Relaxed structures from a DFT study of W at the Σ9 (114)[1-10] symmetric tilt grain boundary in bcc Mo

They can include metastable forms and reference structures, such as a clean host or a free molecule. Learned potentials proposed many of the starting structures, and made any amorphous part.

A periodic cell (Mo143W), relaxed in r2SCAN with the first 20 atoms held:
144
Lattice="8.9117 0 0 0 9.4523 0 0 0 27.2938" pbc="T T T"
Mo 1.114 3.699 0.082
Mo 5.57 3.699 0.082
Mo 3.342 8.425 0.082
Mo 7.798 8.425 0.082
Mo 1.114 1.07 0.304
Mo 5.57 1.07 0.304
Mo 3.342 5.796 0.304
Mo 7.798 5.796 0.304
Mo 3.342 3.192 1.466
Mo 7.798 3.192 1.466
Mo 1.114 7.918 1.466
Mo 5.57 7.918 1.466
Mo 3.342 0.528 25.355
Mo 7.798 0.528 25.355
Mo 1.114 5.255 25.355
Mo 5.57 5.255 25.355
Mo 3.342 3.078 26.033
Mo 7.798 3.078 26.033
Mo 1.114 7.804 26.033
Mo 5.57 7.804 26.033
Mo 3.342 0.626 2.09
Mo 7.798 0.626 2.09
Mo 1.115 5.353 2.09
Mo 5.571 5.353 2.09
Mo 1.116 2.664 2.863
Mo 5.572 2.664 2.863
Mo 3.344 7.39 2.863
Mo 7.8 7.39 2.863
Mo 1.116 0.064 3.559
Mo 5.571 0.064 3.559
Mo 3.344 4.79 3.559
Mo 7.799 4.79 3.559
Mo 3.343 2.134 4.352
Mo 7.799 2.134 4.352
Mo 1.115 6.86 4.352
Mo 5.571 6.86 4.352
Mo 1.115 4.259 5.052
Mo 5.571 4.259 5.052
Mo 3.343 8.985 5.052
Mo 7.799 8.985 5.052
Mo 1.115 1.629 5.816
Mo 5.571 1.629 5.816
Mo 3.343 6.355 5.816
Mo 7.799 6.355 5.816
Mo 3.343 3.739 6.53
Mo 7.799 3.74 6.53
Mo 1.115 8.466 6.53
Mo 5.571 8.466 6.53
Mo 3.342 1.095 7.324
Mo 7.798 1.095 7.324
Mo 1.115 5.821 7.323
Mo 5.571 5.821 7.324
Mo 1.114 3.209 8.029
Mo 5.57 3.209 8.03
Mo 3.342 7.936 8.03
Mo 7.798 7.936 8.03
Mo 1.114 0.583 8.784
Mo 5.57 0.583 8.783
Mo 3.342 5.31 8.783
Mo 7.797 5.31 8.783
Mo 3.343 2.704 9.501
Mo 7.798 2.704 9.501
Mo 1.115 7.43 9.502
Mo 5.571 7.43 9.501
Mo 3.342 0.044 10.29
Mo 7.799 0.044 10.289
Mo 1.115 4.77 10.287
Mo 5.571 4.77 10.29
Mo 1.116 2.17 11
Mo 5.571 2.167 11.001
Mo 3.343 6.894 11.001
Mo 7.8 6.894 11.001
Mo 3.344 4.196 11.707
Mo 7.798 4.196 11.707
Mo 1.115 8.921 11.711
Mo 5.571 8.922 11.706
Mo 3.342 1.646 12.383
Mo 7.802 1.646 12.383
Mo 1.116 6.366 12.384
Mo 5.572 6.372 12.385
Mo 1.116 1.023 13.729
Mo 5.572 1.018 13.727
Mo 3.345 5.747 13.728
Mo 7.798 5.747 13.728
Mo 5.567 3.654 13.938
Mo 3.341 8.379 13.94
Mo 7.794 8.379 13.94
Mo 1.112 3.653 13.984
Mo 3.35 1.535 15.11
Mo 7.788 1.536 15.11
Mo 1.113 6.265 15.111
Mo 5.569 6.263 15.113
Mo 3.341 4.099 15.74
Mo 7.796 4.099 15.739
Mo 1.113 8.831 15.739
Mo 5.569 8.825 15.74
W 1.112 2.063 16.503
Mo 5.568 2.061 16.511
Mo 3.34 6.789 16.509
Mo 7.797 6.789 16.509
Mo 1.113 4.669 17.209
Mo 5.569 4.663 17.206
Mo 3.34 9.39 17.205
Mo 7.797 9.39 17.205
Mo 3.341 2.593 18.001
Mo 7.798 2.593 18
Mo 1.113 7.319 18
Mo 5.569 7.32 17.999
Mo 1.113 0.468 18.701
Mo 5.569 0.469 18.7
Mo 3.342 5.196 18.7
Mo 7.796 5.196 18.7
Mo 1.114 3.096 19.462
Mo 5.57 3.096 19.465
Mo 3.342 7.822 19.464
Mo 7.798 7.822 19.464
Mo 3.343 0.985 20.179
Mo 7.797 0.985 20.179
Mo 1.114 5.712 20.179
Mo 5.57 5.711 20.178
Mo 3.342 3.631 20.972
Mo 7.798 3.63 20.972
Mo 1.114 8.356 20.973
Mo 5.57 8.356 20.972
Mo 1.114 1.517 21.679
Mo 5.57 1.517 21.678
Mo 3.342 6.243 21.678
Mo 7.798 6.243 21.678
Mo 1.114 4.141 22.43
Mo 5.57 4.141 22.431
Mo 3.342 8.867 22.431
Mo 7.798 8.867 22.431
Mo 3.342 2.021 23.149
Mo 7.798 2.021 23.149
Mo 1.114 6.747 23.149
Mo 5.57 6.747 23.149
Mo 3.343 4.681 23.938
Mo 7.799 4.681 23.938
Mo 1.115 9.407 23.937
Mo 5.571 9.407 23.938
Mo 1.115 2.557 24.648
Mo 5.571 2.557 24.648
Mo 3.343 7.283 24.648
Mo 7.799 7.283 24.648

A periodic cell (Mo143W), relaxed in r2SCAN with the first 20 atoms held:
144
Lattice="8.9117 0 0 0 9.4523 0 0 0 27.2938" pbc="T T T"
Mo 1.114 3.699 0.082
Mo 5.57 3.699 0.082
Mo 3.342 8.425 0.082
Mo 7.798 8.425 0.082
Mo 1.114 1.07 0.304
Mo 5.57 1.07 0.304
Mo 3.342 5.796 0.304
Mo 7.798 5.796 0.304
Mo 3.342 3.192 1.466
Mo 7.798 3.192 1.466
Mo 1.114 7.918 1.466
Mo 5.57 7.918 1.466
Mo 3.342 0.528 25.355
Mo 7.798 0.528 25.355
Mo 1.114 5.255 25.355
Mo 5.57 5.255 25.355
Mo 3.342 3.078 26.033
Mo 7.798 3.078 26.033
Mo 1.114 7.804 26.033
Mo 5.57 7.804 26.033
Mo 3.342 0.627 2.09
Mo 7.798 0.627 2.09
Mo 1.115 5.353 2.09
Mo 5.57 5.353 2.09
Mo 1.115 2.664 2.863
Mo 5.571 2.664 2.863
Mo 3.344 7.39 2.863
Mo 7.799 7.39 2.863
Mo 1.116 0.064 3.559
Mo 5.571 0.064 3.559
Mo 3.344 4.79 3.559
Mo 7.799 4.79 3.559
Mo 3.343 2.134 4.352
Mo 7.799 2.134 4.352
Mo 1.115 6.86 4.352
Mo 5.571 6.86 4.352
Mo 1.115 4.259 5.052
Mo 5.571 4.259 5.052
Mo 3.343 8.985 5.052
Mo 7.799 8.985 5.052
Mo 1.115 1.63 5.816
Mo 5.571 1.63 5.816
Mo 3.343 6.356 5.816
Mo 7.799 6.356 5.816
Mo 3.343 3.74 6.53
Mo 7.799 3.74 6.53
Mo 1.115 8.467 6.53
Mo 5.571 8.466 6.53
Mo 3.342 1.096 7.324
Mo 7.798 1.096 7.324
Mo 1.114 5.822 7.323
Mo 5.57 5.822 7.324
Mo 1.114 3.21 8.03
Mo 5.57 3.211 8.03
Mo 3.342 7.937 8.03
Mo 7.798 7.937 8.03
Mo 1.114 0.585 8.784
Mo 5.569 0.585 8.784
Mo 3.342 5.311 8.784
Mo 7.797 5.311 8.784
Mo 3.342 2.705 9.502
Mo 7.798 2.705 9.502
Mo 1.114 7.432 9.501
Mo 5.57 7.432 9.502
Mo 3.342 0.046 10.29
Mo 7.798 0.046 10.29
Mo 1.114 4.772 10.288
Mo 5.57 4.772 10.289
Mo 1.115 2.171 11.002
Mo 5.571 2.171 11.001
Mo 3.343 6.897 11
Mo 7.799 6.897 11
Mo 3.343 4.198 11.708
Mo 7.798 4.198 11.708
Mo 1.115 8.924 11.71
Mo 5.571 8.925 11.709
Mo 3.344 1.647 12.385
Mo 7.8 1.647 12.385
Mo 1.116 6.372 12.381
Mo 5.572 6.373 12.384
Mo 1.116 1.023 13.728
Mo 5.572 1.024 13.729
Mo 3.344 5.75 13.727
Mo 7.799 5.75 13.727
Mo 1.111 3.656 13.949
Mo 5.567 3.656 13.939
Mo 3.342 8.382 13.937
Mo 7.793 8.382 13.937
Mo 3.342 1.538 15.112
Mo 7.796 1.538 15.112
Mo 1.113 6.268 15.106
Mo 5.569 6.266 15.112
Mo 3.34 4.101 15.737
Mo 7.797 4.101 15.737
Mo 1.113 8.826 15.738
Mo 5.568 8.826 15.738
Mo 1.113 2.057 16.509
Mo 5.568 2.061 16.509
Mo 3.339 6.786 16.509
Mo 7.798 6.786 16.509
W 1.113 4.662 17.209
Mo 5.568 4.662 17.205
Mo 3.341 9.387 17.205
Mo 7.796 9.387 17.205
Mo 3.341 2.593 17.999
Mo 7.798 2.593 17.999
Mo 1.113 7.318 17.999
Mo 5.569 7.319 18
Mo 1.113 0.468 18.7
Mo 5.569 0.469 18.699
Mo 3.343 5.195 18.701
Mo 7.795 5.195 18.701
Mo 1.114 3.096 19.465
Mo 5.57 3.096 19.463
Mo 3.343 7.823 19.464
Mo 7.796 7.823 19.463
Mo 3.342 0.985 20.177
Mo 7.798 0.985 20.177
Mo 1.114 5.711 20.177
Mo 5.57 5.712 20.179
Mo 3.343 3.629 20.973
Mo 7.797 3.629 20.973
Mo 1.114 8.356 20.972
Mo 5.57 8.356 20.972
Mo 1.114 1.515 21.679
Mo 5.57 1.516 21.678
Mo 3.342 6.243 21.678
Mo 7.798 6.243 21.678
Mo 1.114 4.141 22.431
Mo 5.57 4.141 22.431
Mo 3.342 8.867 22.43
Mo 7.798 8.867 22.43
Mo 3.342 2.02 23.149
Mo 7.798 2.02 23.149
Mo 1.114 6.747 23.148
Mo 5.57 6.747 23.149
Mo 3.343 4.681 23.938
Mo 7.799 4.681 23.938
Mo 1.115 9.407 23.938
Mo 5.571 9.407 23.938
Mo 1.115 2.557 24.648
Mo 5.571 2.557 24.648
Mo 3.343 7.283 24.648
Mo 7.799 7.283 24.648

A periodic cell (Mo143W), relaxed in r2SCAN with the first 20 atoms held:
144
Lattice="8.9117 0 0 0 9.4523 0 0 0 27.2938" pbc="T T T"
Mo 1.114 3.699 0.082
Mo 5.57 3.699 0.082
Mo 3.342 8.425 0.082
Mo 7.798 8.425 0.082
Mo 1.114 1.07 0.304
Mo 5.57 1.07 0.304
Mo 3.342 5.796 0.304
Mo 7.798 5.796 0.304
Mo 3.342 3.192 1.466
Mo 7.798 3.192 1.466
Mo 1.114 7.918 1.466
Mo 5.57 7.918 1.466
Mo 3.342 0.528 25.355
Mo 7.798 0.528 25.355
Mo 1.114 5.255 25.355
Mo 5.57 5.255 25.355
Mo 3.342 3.078 26.033
Mo 7.798 3.078 26.033
Mo 1.114 7.804 26.033
Mo 5.57 7.804 26.033
Mo 3.342 0.626 2.089
Mo 7.798 0.626 2.089
Mo 1.114 5.352 2.09
Mo 5.57 5.352 2.09
Mo 1.115 2.663 2.862
Mo 5.571 2.663 2.862
Mo 3.343 7.389 2.862
Mo 7.799 7.389 2.863
Mo 1.114 0.064 3.558
Mo 5.57 0.064 3.558
Mo 3.342 4.79 3.558
Mo 7.798 4.79 3.558
Mo 3.341 2.133 4.351
Mo 7.797 2.133 4.351
Mo 1.113 6.859 4.351
Mo 5.569 6.859 4.351
Mo 1.113 4.258 5.052
Mo 5.569 4.258 5.052
Mo 3.341 8.984 5.051
Mo 7.797 8.984 5.051
Mo 1.113 1.628 5.815
Mo 5.569 1.629 5.815
Mo 3.341 6.354 5.816
Mo 7.797 6.354 5.816
Mo 3.341 3.739 6.529
Mo 7.797 3.739 6.529
Mo 1.113 8.465 6.529
Mo 5.569 8.465 6.529
Mo 3.34 1.095 7.322
Mo 7.796 1.095 7.322
Mo 1.112 5.819 7.322
Mo 5.568 5.82 7.323
Mo 1.111 3.208 8.03
Mo 5.567 3.208 8.03
Mo 3.339 7.934 8.028
Mo 7.795 7.934 8.028
Mo 1.111 0.582 8.781
Mo 5.567 0.583 8.782
Mo 3.339 5.308 8.784
Mo 7.794 5.308 8.784
Mo 3.339 2.704 9.501
Mo 7.796 2.704 9.501
Mo 1.111 7.428 9.497
Mo 5.567 7.43 9.501
Mo 3.341 0.043 10.285
Mo 7.794 0.043 10.285
Mo 1.111 4.77 10.289
Mo 5.567 4.77 10.291
Mo 1.112 2.168 11.003
Mo 5.568 2.17 10.999
Mo 3.34 6.895 11
Mo 7.796 6.895 11
Mo 3.34 4.198 11.71
Mo 7.795 4.198 11.71
Mo 1.112 8.917 11.698
Mo 5.568 8.924 11.706
Mo 3.342 1.643 12.382
Mo 7.795 1.643 12.382
Mo 1.113 6.37 12.384
Mo 5.569 6.375 12.385
W 1.113 1.022 13.73
Mo 5.569 1.021 13.729
Mo 3.342 5.753 13.729
Mo 7.795 5.753 13.729
Mo 1.109 3.656 13.947
Mo 5.565 3.652 13.933
Mo 3.325 8.386 13.942
Mo 7.804 8.386 13.943
Mo 3.342 1.543 15.116
Mo 7.791 1.542 15.116
Mo 1.111 6.264 15.113
Mo 5.566 6.27 15.113
Mo 3.34 4.105 15.74
Mo 7.793 4.105 15.739
Mo 5.566 8.829 15.74
Mo 1.11 8.826 15.751
Mo 1.11 2.063 16.508
Mo 5.566 2.065 16.511
Mo 3.338 6.789 16.511
Mo 7.794 6.789 16.511
Mo 1.111 4.664 17.206
Mo 5.567 4.665 17.206
Mo 3.34 9.39 17.209
Mo 7.793 9.39 17.209
Mo 3.34 2.595 18.002
Mo 7.796 2.595 18.002
Mo 1.112 7.319 18.003
Mo 5.568 7.321 18
Mo 1.112 0.47 18.703
Mo 5.567 0.471 18.701
Mo 3.34 5.196 18.701
Mo 7.795 5.196 18.701
Mo 1.112 3.097 19.464
Mo 5.568 3.097 19.464
Mo 3.34 7.823 19.465
Mo 7.796 7.823 19.465
Mo 3.34 0.986 20.178
Mo 7.797 0.986 20.178
Mo 1.113 5.712 20.179
Mo 5.569 5.712 20.178
Mo 3.341 3.631 20.973
Mo 7.797 3.631 20.973
Mo 1.113 8.357 20.973
Mo 5.569 8.358 20.973
Mo 1.113 1.517 21.679
Mo 5.569 1.517 21.679
Mo 3.341 6.243 21.679
Mo 7.797 6.243 21.679
Mo 1.114 4.142 22.432
Mo 5.57 4.142 22.431
Mo 3.341 8.868 22.432
Mo 7.798 8.868 22.432
Mo 3.341 2.021 23.149
Mo 7.797 2.021 23.149
Mo 1.113 6.747 23.149
Mo 5.569 6.747 23.149
Mo 3.343 4.681 23.938
Mo 7.798 4.681 23.938
Mo 1.115 9.407 23.938
Mo 5.57 9.407 23.938
Mo 1.115 2.557 24.649
Mo 5.571 2.557 24.649
Mo 3.343 7.283 24.648
Mo 7.799 7.283 24.648

A periodic cell (Mo143W), relaxed in r2SCAN with the first 20 atoms held:
144
Lattice="8.9117 0 0 0 9.4523 0 0 0 27.2938" pbc="T T T"
Mo 1.114 3.699 0.082
Mo 5.57 3.699 0.082
Mo 3.342 8.425 0.082
Mo 7.798 8.425 0.082
Mo 1.114 1.07 0.304
Mo 5.57 1.07 0.304
Mo 3.342 5.796 0.304
Mo 7.798 5.796 0.304
Mo 3.342 3.192 1.466
Mo 7.798 3.192 1.466
Mo 1.114 7.918 1.466
Mo 5.57 7.918 1.466
Mo 3.342 0.528 25.355
Mo 7.798 0.528 25.355
Mo 1.114 5.255 25.355
Mo 5.57 5.255 25.355
Mo 3.342 3.078 26.033
Mo 7.798 3.078 26.033
Mo 1.114 7.804 26.033
Mo 5.57 7.804 26.033
Mo 3.343 0.627 2.089
Mo 7.798 0.627 2.089
Mo 1.115 5.353 2.09
Mo 5.571 5.353 2.09
Mo 1.116 2.664 2.863
Mo 5.571 2.664 2.863
Mo 3.344 7.391 2.863
Mo 7.8 7.39 2.863
Mo 1.116 0.065 3.559
Mo 5.572 0.065 3.559
Mo 3.344 4.791 3.559
Mo 7.8 4.791 3.559
Mo 3.343 2.134 4.352
Mo 7.799 2.134 4.352
Mo 1.115 6.86 4.352
Mo 5.571 6.86 4.352
Mo 1.116 4.259 5.052
Mo 5.572 4.259 5.052
Mo 3.344 8.986 5.052
Mo 7.8 8.986 5.052
Mo 1.116 1.63 5.816
Mo 5.572 1.63 5.816
Mo 3.344 6.355 5.815
Mo 7.8 6.356 5.816
Mo 3.344 3.741 6.53
Mo 7.799 3.741 6.53
Mo 1.115 8.466 6.529
Mo 5.572 8.466 6.529
Mo 3.343 1.097 7.323
Mo 7.799 1.097 7.323
Mo 1.115 5.823 7.324
Mo 5.571 5.823 7.324
Mo 1.114 3.212 8.03
Mo 5.571 3.212 8.03
Mo 3.343 7.936 8.028
Mo 7.799 7.938 8.031
Mo 1.113 0.586 8.782
Mo 5.572 0.585 8.783
Mo 3.342 5.311 8.784
Mo 7.798 5.312 8.784
Mo 3.343 2.706 9.502
Mo 7.799 2.706 9.502
Mo 1.115 7.432 9.503
Mo 5.571 7.432 9.503
W 3.343 0.047 10.283
Mo 7.799 0.046 10.292
Mo 1.116 4.772 10.29
Mo 5.571 4.772 10.29
Mo 1.117 2.17 11.001
Mo 5.571 2.17 11.001
Mo 3.344 6.896 11.002
Mo 7.8 6.896 11.001
Mo 3.344 4.198 11.71
Mo 7.8 4.198 11.708
Mo 1.117 8.925 11.712
Mo 5.571 8.925 11.712
Mo 3.345 1.647 12.389
Mo 7.8 1.649 12.387
Mo 1.117 6.373 12.386
Mo 5.573 6.373 12.386
Mo 1.117 1.026 13.731
Mo 5.572 1.026 13.731
Mo 7.801 5.748 13.729
Mo 3.345 5.75 13.729
Mo 7.796 8.382 13.941
Mo 1.112 3.657 13.952
Mo 5.569 3.656 13.952
Mo 3.34 8.382 13.962
Mo 3.342 1.537 15.116
Mo 7.798 1.538 15.115
Mo 1.113 6.263 15.113
Mo 5.571 6.263 15.113
Mo 3.341 4.1 15.738
Mo 7.797 4.1 15.739
Mo 1.112 8.826 15.738
Mo 5.57 8.825 15.738
Mo 1.113 2.061 16.512
Mo 5.569 2.061 16.512
Mo 3.341 6.787 16.51
Mo 7.797 6.787 16.51
Mo 1.113 4.662 17.207
Mo 5.569 4.662 17.207
Mo 3.341 9.388 17.207
Mo 7.797 9.387 17.207
Mo 3.342 2.592 18.001
Mo 7.798 2.592 18.001
Mo 1.114 7.318 18
Mo 5.57 7.318 18
Mo 1.113 0.467 18.7
Mo 5.57 0.467 18.7
Mo 3.342 5.194 18.7
Mo 7.798 5.194 18.7
Mo 1.114 3.095 19.464
Mo 5.57 3.095 19.465
Mo 3.342 7.821 19.464
Mo 7.798 7.821 19.464
Mo 3.342 0.984 20.179
Mo 7.798 0.984 20.178
Mo 1.114 5.711 20.178
Mo 5.57 5.711 20.178
Mo 3.342 3.63 20.973
Mo 7.798 3.63 20.973
Mo 1.115 8.356 20.972
Mo 5.57 8.356 20.972
Mo 1.114 1.516 21.678
Mo 5.57 1.516 21.678
Mo 3.342 6.242 21.678
Mo 7.798 6.242 21.678
Mo 1.115 4.141 22.431
Mo 5.571 4.141 22.431
Mo 3.342 8.867 22.431
Mo 7.798 8.867 22.431
Mo 3.342 2.02 23.149
Mo 7.798 2.02 23.149
Mo 1.114 6.747 23.149
Mo 5.57 6.747 23.149
Mo 3.343 4.68 23.938
Mo 7.799 4.68 23.938
Mo 1.115 9.406 23.938
Mo 5.571 9.406 23.938
Mo 1.115 2.557 24.648
Mo 5.571 2.557 24.648
Mo 3.343 7.283 24.648
Mo 7.799 7.283 24.648

A periodic cell (Mo143W), relaxed in r2SCAN with the first 20 atoms held:
144
Lattice="8.9117 0 0 0 9.4523 0 0 0 27.2938" pbc="T T T"
Mo 1.114 3.699 0.082
Mo 5.57 3.699 0.082
Mo 3.342 8.425 0.082
Mo 7.798 8.425 0.082
Mo 1.114 1.07 0.304
Mo 5.57 1.07 0.304
Mo 3.342 5.796 0.304
Mo 7.798 5.796 0.304
Mo 3.342 3.192 1.466
Mo 7.798 3.192 1.466
Mo 1.114 7.918 1.466
Mo 5.57 7.918 1.466
Mo 3.342 0.528 25.355
Mo 7.798 0.528 25.355
Mo 1.114 5.255 25.355
Mo 5.57 5.255 25.355
Mo 3.342 3.078 26.033
Mo 7.798 3.078 26.033
Mo 1.114 7.804 26.033
Mo 5.57 7.804 26.033
Mo 3.343 0.627 2.089
Mo 7.799 0.627 2.09
Mo 1.115 5.353 2.09
Mo 5.571 5.353 2.09
Mo 1.116 2.665 2.863
Mo 5.572 2.665 2.863
Mo 3.344 7.391 2.862
Mo 7.8 7.391 2.862
Mo 1.116 0.065 3.558
Mo 5.572 0.065 3.558
Mo 3.344 4.791 3.558
Mo 7.8 4.792 3.558
Mo 3.344 2.135 4.352
Mo 7.8 2.135 4.352
Mo 1.116 6.862 4.352
Mo 5.572 6.862 4.352
Mo 1.116 4.261 5.052
Mo 5.572 4.261 5.052
Mo 3.344 8.987 5.052
Mo 7.8 8.987 5.052
Mo 1.117 1.631 5.816
Mo 5.572 1.631 5.816
Mo 3.345 6.358 5.815
Mo 7.8 6.358 5.815
Mo 3.344 3.742 6.529
Mo 7.8 3.742 6.529
Mo 1.116 8.469 6.53
Mo 5.572 8.469 6.53
Mo 3.344 1.098 7.324
Mo 7.8 1.098 7.324
Mo 1.116 5.824 7.323
Mo 5.572 5.824 7.323
Mo 1.116 3.212 8.03
Mo 5.571 3.212 8.03
Mo 3.344 7.939 8.029
Mo 7.8 7.939 8.029
Mo 1.116 0.587 8.783
Mo 5.571 0.587 8.783
Mo 3.343 5.314 8.781
Mo 7.799 5.314 8.781
Mo 3.344 2.708 9.501
Mo 7.8 2.708 9.5
Mo 1.117 7.435 9.501
Mo 5.572 7.435 9.501
Mo 3.344 0.049 10.291
Mo 7.8 0.049 10.29
Mo 1.117 4.774 10.287
Mo 5.572 4.774 10.286
Mo 1.117 2.173 11.003
Mo 5.574 2.173 11.003
Mo 3.345 6.899 11
Mo 7.801 6.9 10.998
Mo 3.345 4.201 11.702
Mo 7.801 4.201 11.701
Mo 1.118 8.926 11.707
Mo 5.572 8.926 11.707
Mo 3.346 1.651 12.387
Mo 7.802 1.65 12.384
Mo 1.122 6.373 12.383
Mo 5.57 6.374 12.383
Mo 1.119 1.022 13.728
Mo 5.572 1.022 13.728
Mo 3.346 5.746 13.727
Mo 7.801 5.764 13.714
Mo 3.341 8.376 13.95
Mo 1.09 3.658 13.983
Mo 5.593 3.658 13.982
Mo 7.797 8.387 13.953
Mo 3.343 1.534 15.113
Mo 7.798 1.524 15.111
Mo 1.113 6.26 15.112
Mo 5.572 6.26 15.112
Mo 3.342 4.098 15.739
W 7.798 4.099 15.735
Mo 1.115 8.823 15.737
Mo 5.568 8.823 15.737
Mo 1.113 2.059 16.51
Mo 5.571 2.059 16.51
Mo 3.342 6.785 16.511
Mo 7.798 6.783 16.512
Mo 1.116 4.661 17.211
Mo 5.568 4.661 17.211
Mo 3.342 9.387 17.205
Mo 7.798 9.384 17.208
Mo 3.342 2.59 18.001
Mo 7.798 2.589 18.002
Mo 1.116 7.317 18.001
Mo 5.569 7.317 18.001
Mo 1.114 0.465 18.7
Mo 5.57 0.466 18.7
Mo 3.342 5.192 18.701
Mo 7.798 5.191 18.699
Mo 1.116 3.093 19.466
Mo 5.57 3.093 19.466
Mo 3.343 7.82 19.464
Mo 7.798 7.82 19.464
Mo 3.343 0.982 20.178
Mo 7.798 0.982 20.18
Mo 1.114 5.71 20.18
Mo 5.571 5.71 20.18
Mo 3.343 3.628 20.973
Mo 7.799 3.628 20.973
Mo 1.115 8.354 20.972
Mo 5.571 8.354 20.972
Mo 1.115 1.514 21.679
Mo 5.57 1.514 21.679
Mo 3.342 6.241 21.678
Mo 7.798 6.241 21.678
Mo 1.115 4.14 22.432
Mo 5.571 4.14 22.432
Mo 3.343 8.866 22.431
Mo 7.799 8.866 22.431
Mo 3.342 2.019 23.149
Mo 7.798 2.02 23.149
Mo 1.114 6.746 23.15
Mo 5.571 6.746 23.15
Mo 3.343 4.68 23.938
Mo 7.799 4.68 23.938
Mo 1.115 9.406 23.938
Mo 5.571 9.406 23.938
Mo 1.115 2.556 24.649
Mo 5.571 2.556 24.649
Mo 3.343 7.282 24.648
Mo 7.799 7.282 24.648

A periodic cell (Mo143W), relaxed in r2SCAN with the first 20 atoms held:
144
Lattice="8.9117 0 0 0 9.4523 0 0 0 27.2938" pbc="T T T"
Mo 1.114 3.699 0.082
Mo 5.57 3.699 0.082
Mo 3.342 8.425 0.082
Mo 7.798 8.425 0.082
Mo 1.114 1.07 0.304
Mo 5.57 1.07 0.304
Mo 3.342 5.796 0.304
Mo 7.798 5.796 0.304
Mo 3.342 3.192 1.466
Mo 7.798 3.192 1.466
Mo 1.114 7.918 1.466
Mo 5.57 7.918 1.466
Mo 3.342 0.528 25.355
Mo 7.798 0.528 25.355
Mo 1.114 5.255 25.355
Mo 5.57 5.255 25.355
Mo 3.342 3.078 26.033
Mo 7.798 3.078 26.033
Mo 1.114 7.804 26.033
Mo 5.57 7.804 26.033
Mo 3.342 0.626 2.091
Mo 7.798 0.626 2.091
Mo 1.114 5.353 2.091
Mo 5.57 5.352 2.091
Mo 1.115 2.664 2.863
Mo 5.571 2.664 2.864
Mo 3.343 7.39 2.864
Mo 7.799 7.39 2.864
Mo 1.115 0.064 3.559
Mo 5.571 0.064 3.559
Mo 3.343 4.79 3.56
Mo 7.799 4.79 3.56
Mo 3.343 2.134 4.353
Mo 7.798 2.134 4.353
Mo 1.115 6.86 4.353
Mo 5.571 6.86 4.353
Mo 1.115 4.259 5.053
Mo 5.571 4.259 5.053
Mo 3.343 8.985 5.053
Mo 7.799 8.985 5.053
Mo 1.115 1.629 5.817
Mo 5.571 1.629 5.817
Mo 3.343 6.355 5.818
Mo 7.799 6.355 5.818
Mo 3.343 3.74 6.532
Mo 7.799 3.74 6.532
Mo 1.115 8.466 6.531
Mo 5.571 8.466 6.531
Mo 3.342 1.096 7.325
Mo 7.798 1.096 7.325
Mo 1.114 5.821 7.326
Mo 5.57 5.822 7.325
Mo 1.114 3.21 8.032
Mo 5.569 3.21 8.032
Mo 3.342 7.936 8.031
Mo 7.797 7.936 8.031
Mo 1.113 0.585 8.784
Mo 5.569 0.585 8.786
Mo 3.342 5.31 8.787
Mo 7.797 5.31 8.787
Mo 3.342 2.705 9.504
Mo 7.798 2.705 9.504
Mo 1.114 7.431 9.502
Mo 5.57 7.431 9.503
Mo 3.343 0.046 10.29
Mo 7.797 0.046 10.29
Mo 1.114 4.771 10.294
Mo 5.57 4.771 10.291
Mo 1.115 2.171 11.005
Mo 5.571 2.172 11.004
Mo 3.345 6.897 11.002
Mo 7.797 6.897 11.002
Mo 3.338 4.196 11.717
Mo 7.803 4.196 11.717
Mo 1.115 8.92 11.701
Mo 5.57 8.924 11.713
Mo 3.338 1.646 12.387
Mo 7.804 1.646 12.387
Mo 1.115 6.371 12.386
Mo 5.571 6.372 12.386
Mo 1.116 1.003 13.728
Mo 5.571 1.027 13.729
Mo 3.34 5.75 13.729
Mo 7.803 5.75 13.729
W 1.111 3.663 13.916
Mo 5.567 3.66 13.945
Mo 3.348 8.382 13.945
Mo 7.786 8.382 13.946
Mo 3.336 1.542 15.109
Mo 7.802 1.542 15.109
Mo 1.113 6.264 15.113
Mo 5.569 6.265 15.113
Mo 3.337 4.101 15.734
Mo 7.799 4.101 15.734
Mo 1.112 8.825 15.746
Mo 5.568 8.83 15.735
Mo 1.113 2.065 16.505
Mo 5.568 2.065 16.507
Mo 3.342 6.79 16.51
Mo 7.795 6.79 16.51
Mo 1.112 4.662 17.202
Mo 5.568 4.664 17.206
Mo 3.341 9.391 17.204
Mo 7.795 9.391 17.204
Mo 3.341 2.594 17.999
Mo 7.797 2.594 17.999
Mo 1.113 7.321 17.999
Mo 5.569 7.321 17.999
Mo 1.113 0.471 18.699
Mo 5.569 0.47 18.698
Mo 3.341 5.195 18.698
Mo 7.797 5.195 18.698
Mo 1.114 3.097 19.463
Mo 5.569 3.097 19.462
Mo 3.341 7.823 19.462
Mo 7.798 7.823 19.462
Mo 3.342 0.986 20.176
Mo 7.797 0.986 20.176
Mo 1.114 5.712 20.176
Mo 5.57 5.712 20.177
Mo 3.342 3.631 20.971
Mo 7.798 3.631 20.971
Mo 1.114 8.357 20.972
Mo 5.57 8.357 20.971
Mo 1.114 1.517 21.677
Mo 5.57 1.517 21.677
Mo 3.342 6.243 21.677
Mo 7.798 6.243 21.677
Mo 1.114 4.142 22.43
Mo 5.57 4.142 22.43
Mo 3.342 8.868 22.43
Mo 7.798 8.868 22.43
Mo 3.342 2.021 23.148
Mo 7.798 2.021 23.148
Mo 1.114 6.747 23.148
Mo 5.57 6.747 23.148
Mo 3.342 4.681 23.937
Mo 7.799 4.681 23.937
Mo 1.115 9.407 23.937
Mo 5.571 9.407 23.937
Mo 1.115 2.557 24.648
Mo 5.571 2.557 24.648
Mo 3.343 7.283 24.648
Mo 7.799 7.283 24.648
